Relaxed structures from a DFT study of N at the Σ13 (431)[-111] symmetric tilt grain boundary in bcc Mo

They can include metastable forms and reference structures, such as a clean host or a free molecule. Learned potentials proposed many of the starting structures, and made any amorphous part.

A bicrystal and its third vector (Mo160N), relaxed in r2SCAN:
161
Lattice="10.9146 0 -0.0119 -4.5477 9.2756 0.008 -0.0275 0.0081 25.2291" pbc="T T T"
Mo 1.44 1.669 0.621
Mo 4.168 1.666 0.619
Mo 6.898 1.667 0.618
Mo 9.627 1.671 0.617
Mo -2.058 4.207 0.908
Mo 0.671 4.207 0.896
Mo 3.4 4.206 0.892
Mo 6.126 4.205 0.894
Mo -2.869 6.834 1.728
Mo -0.142 6.835 1.731
Mo 2.586 6.836 1.716
Mo 5.316 6.834 1.716
Mo -3.896 9.241 2.34
Mo -1.167 9.24 2.339
Mo 1.562 9.242 2.324
Mo 4.293 9.241 2.322
Mo 2.457 2.517 2.944
Mo 5.186 2.519 2.944
Mo 7.918 2.518 2.942
Mo -0.271 2.518 2.96
Mo -1.125 4.976 3.471
Mo 1.605 4.974 3.455
Mo 4.332 4.974 3.455
Mo 7.064 4.974 3.454
Mo -2.056 7.478 4.177
Mo 0.672 7.478 4.174
Mo 3.401 7.479 4.158
Mo 6.132 7.48 4.158
Mo 1.578 0.707 4.774
Mo 4.306 0.706 4.774
Mo 7.036 0.707 4.773
Mo 9.764 0.706 4.776
Mo 0.655 3.21 5.377
Mo 3.383 3.209 5.379
Mo 6.121 3.209 5.371
Mo 8.844 3.213 5.38
Mo -0.22 5.697 5.984
Mo 2.507 5.699 5.97
Mo 5.24 5.699 5.961
Mo 7.967 5.699 5.971
Mo 1.568 8.209 6.637
Mo 4.301 8.213 6.633
Mo -3.884 8.21 6.654
Mo -1.161 8.207 6.658
Mo -0.22 1.424 7.24
Mo 2.509 1.423 7.234
Mo 5.236 1.418 7.23
Mo 7.966 1.419 7.229
Mo 1.579 3.927 7.844
Mo 4.337 3.915 7.802
Mo 7.048 3.923 7.831
Mo -1.144 3.927 7.861
Mo 3.408 6.444 8.427
Mo 6.136 6.425 8.437
Mo -2.048 6.42 8.471
Mo 0.672 6.43 8.455
Mo 5.196 8.936 9.15
Mo -2.995 8.929 9.165
Mo -0.253 8.923 9.166
Mo 2.468 8.939 9.153
Mo 0.699 2.112 9.672
Mo 3.425 2.099 9.673
Mo 6.157 2.114 9.657
Mo 8.89 2.118 9.667
Mo 2.618 4.635 10.181
Mo 5.246 4.664 10.273
Mo 7.968 4.662 10.291
Mo -0.21 4.677 10.388
Mo -1.294 7.103 10.918
Mo 1.48 7.057 10.925
Mo 4.228 7.085 10.878
Mo 6.926 7.073 10.894
Mo 2.474 0.418 11.725
Mo 5.19 0.422 11.71
Mo 7.911 0.408 11.692
Mo 10.671 0.423 11.721
N 1.402 5.071 11.826
Mo -1.102 2.902 12.025
Mo 7.148 2.947 12.003
Mo 1.667 2.987 12.001
Mo 4.439 2.953 11.987
Mo 4.875 7.617 13.232
Mo -3.326 7.601 13.254
Mo -0.601 7.623 13.251
Mo 2.155 7.667 13.26
Mo 0.135 5.086 13.523
Mo 2.925 5.085 13.502
Mo 5.612 5.067 13.511
Mo 8.366 5.07 13.515
Mo 0.98 2.43 14.348
Mo 3.705 2.446 14.329
Mo 6.431 2.46 14.341
Mo 9.164 2.452 14.362
Mo 2.005 0.037 14.945
Mo 4.735 0.049 14.948
Mo 7.47 0.051 14.948
Mo 10.193 0.04 14.953
Mo -1.621 6.769 15.586
Mo 1.112 6.764 15.56
Mo 3.838 6.765 15.566
Mo 6.566 6.762 15.567
Mo -0.772 4.305 16.107
Mo 1.955 4.309 16.066
Mo 4.685 4.309 16.071
Mo 7.417 4.313 16.083
Mo 0.166 1.8 16.795
Mo 2.893 1.807 16.782
Mo 5.623 1.805 16.783
Mo 8.349 1.806 16.8
Mo -3.468 8.577 17.411
Mo -0.742 8.579 17.407
Mo 1.988 8.58 17.402
Mo 4.717 8.579 17.401
Mo -2.549 6.076 18.016
Mo 0.182 6.073 18.013
Mo 2.91 6.075 17.998
Mo 5.639 6.076 18.001
Mo -1.669 3.588 18.604
Mo 1.062 3.587 18.594
Mo 3.788 3.588 18.587
Mo 6.513 3.589 18.592
Mo 1.998 1.076 19.264
Mo 4.725 1.075 19.262
Mo 7.454 1.075 19.264
Mo 10.185 1.073 19.265
Mo -1.673 7.863 19.863
Mo 1.055 7.863 19.852
Mo 3.784 7.862 19.852
Mo 6.513 7.863 19.854
Mo -0.752 5.361 20.469
Mo 1.978 5.36 20.456
Mo 4.705 5.361 20.456
Mo 7.435 5.359 20.456
Mo 0.163 2.857 21.083
Mo 2.892 2.857 21.071
Mo 5.619 2.856 21.068
Mo 8.347 2.855 21.072
Mo 1.094 0.352 21.775
Mo 3.822 0.352 21.774
Mo 6.55 0.351 21.776
Mo 9.28 0.352 21.776
Mo -2.601 7.171 22.3
Mo 0.127 7.17 22.297
Mo 2.856 7.171 22.286
Mo 5.586 7.17 22.286
Mo -1.676 4.62 22.919
Mo 1.053 4.618 22.907
Mo 3.781 4.618 22.904
Mo 6.509 4.619 22.905
Mo -0.653 2.213 23.525
Mo 2.076 2.212 23.515
Mo 4.806 2.212 23.516
Mo 7.534 2.215 23.514
Mo -1.659 8.862 24.345
Mo 1.074 8.863 24.334
Mo 3.799 8.858 24.336
Mo 6.527 8.858 24.337
Mo -0.885 6.325 24.624
Mo 1.841 6.323 24.611
Mo 4.568 6.321 24.611
Mo 7.298 6.321 24.612
